Relaxed point defects in Al5Ga3Zn4O16 (P2)

Each is one defect in a periodic cell, named by the atoms that it adds and removes. Nearby atoms may have rearranged, and its site needn't be the most stable one. Unless it was free, the lattice is the bulk crystal's, which may come from another functional.

One interstitial Au atom (Al20AuGa12O64Zn16, charge +3), loosely relaxed in r2SCAN:
113
Lattice="-5.7545 5.7924 8.1531 5.7545 5.7924 -8.1531 -11.5395 0 -0.0317" pbc="T T T"
O 4.346 5.884 -8.022
O 3.054 7.178 -6.2
Al -7.213 5.752 -6.136
Al -1.439 5.763 -6.069
O -2.688 7.152 -6.143
O -5.934 4.368 -6.011
O -2.751 4.394 -6.003
O -0.149 4.406 -5.969
O 3.023 4.373 -5.986
Zn -4.347 7.219 -5.064
Zn 1.477 7.247 -5.054
O -7.252 3.07 -4.163
O -7.243 5.629 -4.237
O -1.469 5.629 -4.185
O -4.403 3.071 -4.057
O -1.474 3.126 -4.11
O 1.403 3.108 -4.051
Al -5.821 4.352 -4.11
Al -2.965 4.362 -4.132
Al -0.037 4.385 -4.08
Al 2.862 4.372 -4.096
O -4.406 5.623 -3.985
O 1.401 5.639 -3.96
Zn -7.186 7.233 -3.115
Zn -1.441 7.212 -3.047
O -3.205 4.371 -2.257
Ga 1.445 2.843 -2.157
O -8.857 4.385 -2.217
O -5.721 4.367 -2.197
Ga -4.459 2.856 -2.083
O 0.089 4.385 -2.123
Al -4.421 5.785 -2.078
Al 1.459 5.848 -2.1
Ga -10.042 8.699 -2.083
O -8.785 1.4 -1.961
O -3.079 1.423 -1.957
O -3.066 7.145 -1.982
O -8.778 7.198 -1.998
Ga -4.33 8.664 -2.037
O -5.692 1.355 -1.851
O -5.657 7.181 -1.912
O 0.155 7.223 -1.937
Zn -1.724 4.176 -1.271
Zn -7.274 4.462 -1.081
Zn -7.17 10.107 -1.04
Zn -1.381 10.104 -1.032
O -10.343 2.676 -0.213
O -4.366 5.876 -0.156
O -10.141 5.96 -0.231
O -4.439 2.691 -0.057
Al -11.499 7.293 -0.06
O -10.096 8.532 -0.102
O -4.358 8.484 -0.073
Al -5.618 1.23 0.032
Ga -8.634 1.277 -0.012
Al -0.041 1.295 -0.037
Ga -2.883 1.396 -0.006
O -1.396 2.745 0.041
Zn -11.41 4.52 -0.008
Ga -8.621 7.214 0.011
Al -5.755 7.204 0.006
Ga -2.887 7.181 -0.028
O -7.115 0.149 0.145
O -1.357 5.827 0.113
O -7.14 8.524 0.077
O -1.392 8.481 0.05
O -7.147 5.918 0.189
O -7.749 3.062 0.311
Zn -4.266 4.335 1.036
Zn -10.1 10.105 1.032
Zn -4.315 10.059 1.057
Au -9.512 3.729 1.206
O -11.645 7.163 1.849
O -11.65 1.363 1.851
O -5.861 1.397 1.876
O -5.843 7.222 1.925
O -2.697 7.168 1.941
Ga -12.933 2.826 2.047
Al -12.959 5.841 2.027
O -8.444 7.209 1.991
Ga -12.962 8.675 2.008
Ga -7.183 8.7 2.05
O -11.416 4.271 2.073
O -2.604 4.374 2.144
Al -7.084 5.864 2.112
Ga -7.034 2.858 2.208
O -5.828 4.393 2.211
O -8.349 4.554 2.443
Zn -10.082 7.206 3.047
Zn -4.284 7.23 3.072
O -12.847 5.61 3.872
O -12.87 3.1 3.972
Al -14.327 4.367 4.047
O -7.075 5.663 4.034
O -10.001 3.097 4.143
O -7.111 3.105 4.103
O -4.233 3.112 4.119
Al -11.426 4.356 4.085
Al -5.664 4.396 4.11
Al -8.542 4.408 4.237
O -10.04 5.644 4.239
O -4.216 5.642 4.199
Zn -12.946 7.207 5.032
Zn -7.209 7.273 5.089
O -14.482 4.404 5.95
O -11.355 4.374 5.973
O -8.757 4.385 6.049
O -5.545 4.389 5.99
Al -15.814 5.766 6.062
Al -10.075 5.761 6.111
O -5.605 7.149 6.214
O -10.055 5.825 8.014
O -15.876 5.88 7.987

One interstitial Au atom (Al20AuGa12O64Zn16, charge +1), loosely relaxed in r2SCAN:
113
Lattice="-5.7545 5.7924 8.1531 5.7545 5.7924 -8.1531 -11.5395 0 -0.0317" pbc="T T T"
O -1.34 5.836 -8.013
O -2.64 7.116 -6.176
O -0.061 7.13 -6.235
O 3.048 7.188 -6.19
Al -1.39 5.741 -6.101
Al -7.21 5.781 -6.131
O -5.933 4.388 -6.014
O -2.733 4.379 -6.012
O -0.122 4.367 -5.967
O 3.017 4.392 -5.987
Zn -4.315 7.267 -5.132
Zn 1.472 7.246 -5.037
O -7.24 3.096 -4.16
O -7.233 5.64 -4.235
O -1.447 5.622 -4.198
O -4.374 3.093 -4.077
O -1.458 3.117 -4.125
Al -5.798 4.373 -4.114
Al -2.933 4.375 -4.141
Al -0.021 4.376 -4.078
Al 2.876 4.38 -4.076
O 1.421 3.099 -4.04
O -4.373 5.649 -4.011
O 1.424 5.629 -3.945
Zn -7.211 7.226 -3.092
Zn -1.444 7.223 -3.078
O -3.142 4.389 -2.258
O -8.827 4.376 -2.195
O -5.685 4.384 -2.216
O 0.103 4.395 -2.153
Ga 1.433 2.847 -2.136
Ga -4.408 2.874 -2.096
Al -4.4 5.789 -2.1
Al 1.431 5.815 -2.071
Ga -10.081 8.684 -2.059
Ga -4.343 8.674 -2.069
O -3.059 1.415 -1.98
O -8.808 7.18 -1.979
O -3.065 7.163 -1.991
O -5.64 1.366 -1.924
O -5.652 7.181 -1.929
O 0.123 7.22 -1.932
Zn -1.635 4.283 -1.227
Zn -7.186 10.079 -1.06
Zn -7.239 4.312 -1.014
Zn -1.424 10.124 -1.033
O -10.314 2.664 -0.275
O -10.114 0.109 -0.154
O -4.37 5.885 -0.175
O -10.201 5.977 -0.226
O -4.351 2.715 -0.092
O -10.126 8.524 -0.078
O -4.374 8.498 -0.089
Ga -8.553 1.287 -0.035
Al -0.029 1.341 -0.026
Al -5.715 1.366 -0.007
Ga -2.888 1.419 -0.014
Ga -8.645 7.175 0.019
Al -5.767 7.187 -0.016
Ga -2.906 7.193 -0.021
Al -0.001 7.283 -0.017
O -1.408 0.115 0.135
O -7.065 2.647 0.059
O -1.388 2.779 0.06
O -1.389 5.848 0.12
O -7.152 8.487 0.062
O -1.419 8.498 0.061
O -7.147 5.884 0.17
Zn -11.377 4.508 0.277
Zn -4.296 4.331 1.009
Zn -10.089 10.129 1.023
Zn -4.314 10.114 1.012
Au -9.318 3.675 1.074
O -11.668 1.401 1.863
O -11.688 7.182 1.874
O -5.848 7.2 1.91
O -8.444 7.205 1.985
O -2.725 7.181 1.954
Ga -12.976 8.688 2.021
Ga -7.178 8.688 2.037
Ga -7.014 2.832 2.117
Ga -12.998 2.876 2.085
Al -13.016 5.812 2.096
Al -7.086 5.838 2.113
O -11.764 4.411 2.184
O -5.824 4.38 2.211
O -2.753 4.393 2.203
O -8.314 4.569 2.408
Zn -10.091 7.21 3.035
Zn -4.31 7.214 3.092
O -12.954 3.097 4.031
O -12.966 5.643 3.966
O -7.082 5.667 4.042
O -10.048 3.111 4.116
O -7.137 3.091 4.06
Al -14.393 4.371 4.083
Al -11.497 4.379 4.06
Al -5.708 4.38 4.118
O -4.281 3.097 4.157
Al -8.575 4.406 4.171
O -10.072 5.647 4.212
O -4.275 5.635 4.228
Zn -12.953 7.245 5.058
Zn -7.2 7.275 5.084
O -14.537 4.387 5.984
O -11.37 4.377 5.956
O -8.775 4.391 6.012
O -5.585 4.375 6.009
Al -15.851 5.766 6.084
Al -10.093 5.78 6.094
O -5.626 7.135 6.215
O -14.553 7.172 6.178
O -10.096 5.888 7.995

One interstitial Au atom (Al20AuGa12O64Zn16, charge +2, atomic moments summing to 0.9 μB), loosely relaxed in r2SCAN:
113
Lattice="-5.7545 5.7924 8.1531 5.7545 5.7924 -8.1531 -11.5395 0 -0.0317" pbc="T T T"
O -1.359 5.868 -8.002
O -0.08 7.148 -6.231
Al -7.219 5.773 -6.139
Al -1.407 5.766 -6.097
O -5.938 4.383 -6.021
O -2.741 4.405 -6.015
O -0.136 4.388 -5.969
O 3.014 4.387 -5.993
Zn -4.347 7.248 -5.087
Zn 1.471 7.237 -5.035
O -7.247 3.089 -4.169
O -7.242 5.638 -4.241
O -1.459 5.637 -4.202
O -4.385 3.093 -4.081
O -1.466 3.127 -4.121
Al -5.811 4.369 -4.12
Al -2.947 4.378 -4.146
Al -0.028 4.381 -4.084
Al 2.87 4.373 -4.088
O 1.412 3.101 -4.046
O -4.388 5.642 -4.005
O 1.416 5.625 -3.939
Zn -7.203 7.223 -3.096
Zn -1.431 7.222 -3.061
O -3.171 4.392 -2.272
Ga 1.438 2.834 -2.151
O -8.831 4.363 -2.195
O -5.695 4.388 -2.222
Ga -4.427 2.875 -2.102
O 0.102 4.38 -2.128
Al -4.409 5.796 -2.095
Al 1.45 5.805 -2.073
Ga -10.061 8.674 -2.055
Ga -4.335 8.678 -2.053
O -3.069 1.426 -1.972
O -8.794 7.165 -1.971
O -3.061 7.163 -1.99
O -5.666 1.378 -1.907
O -5.652 7.189 -1.922
O 0.145 7.191 -1.911
Zn -1.684 4.248 -1.259
Zn -7.234 4.344 -1.035
Zn -7.171 10.093 -1.04
Zn -1.409 10.118 -1.024
O -10.12 0.093 -0.159
O -10.286 2.651 -0.246
O -10.158 5.916 -0.198
O -4.366 5.886 -0.169
O -4.364 0.109 -0.148
O -4.381 2.727 -0.088
O -10.111 8.498 -0.073
O -4.366 8.502 -0.081
Ga -8.579 1.28 -0.049
Al -0.033 1.32 -0.03
Al -5.739 1.389 0.002
Ga -2.908 1.417 -0.007
Ga -8.624 7.18 0.022
Al -5.756 7.196 -0.006
Ga -2.9 7.193 -0.024
Al -11.526 7.27 -0.04
O -1.418 0.115 0.132
O -7.163 2.711 0.104
O -1.381 2.773 0.051
O -1.376 5.834 0.116
O -7.146 8.494 0.07
O -1.403 8.486 0.056
Zn -11.431 4.473 0.163
O -7.142 5.881 0.186
Zn -4.275 4.34 1.022
Zn -10.096 10.109 1.022
Zn -4.323 10.119 1.016
Au -9.414 3.724 1.138
O -11.66 1.391 1.856
O -11.671 7.169 1.865
O -5.838 7.215 1.917
O -2.71 7.168 1.947
O -8.443 1.413 1.966
O -2.711 1.396 1.961
O -8.435 7.199 1.993
Ga -12.976 8.682 2.012
Ga -7.175 8.7 2.041
Ga -12.979 2.852 2.078
O -11.675 4.374 2.143
Al -12.986 5.811 2.075
Al -7.065 5.856 2.122
Ga -6.99 2.854 2.155
O -5.805 4.398 2.224
O -2.699 4.381 2.19
O -8.289 4.543 2.418
Zn -10.087 7.213 3.04
Zn -4.29 7.216 3.086
O -12.925 5.632 3.938
O -12.922 3.094 4.017
O -7.076 5.667 4.046
O -10.028 3.119 4.117
O -7.119 3.1 4.087
Al -14.365 4.365 4.081
Al -11.475 4.376 4.071
Al -5.684 4.382 4.128
O -4.26 3.093 4.157
Al -8.557 4.413 4.207
O -10.056 5.647 4.217
O -4.251 5.633 4.225
Zn -12.951 7.24 5.042
Zn -7.207 7.28 5.088
O -14.515 4.38 5.983
O -11.364 4.38 5.961
O -8.771 4.397 6.034
O -5.567 4.369 6.014
Al -15.836 5.755 6.081
Al -10.099 5.786 6.108
O -5.619 7.138 6.218
O -14.553 7.169 6.169
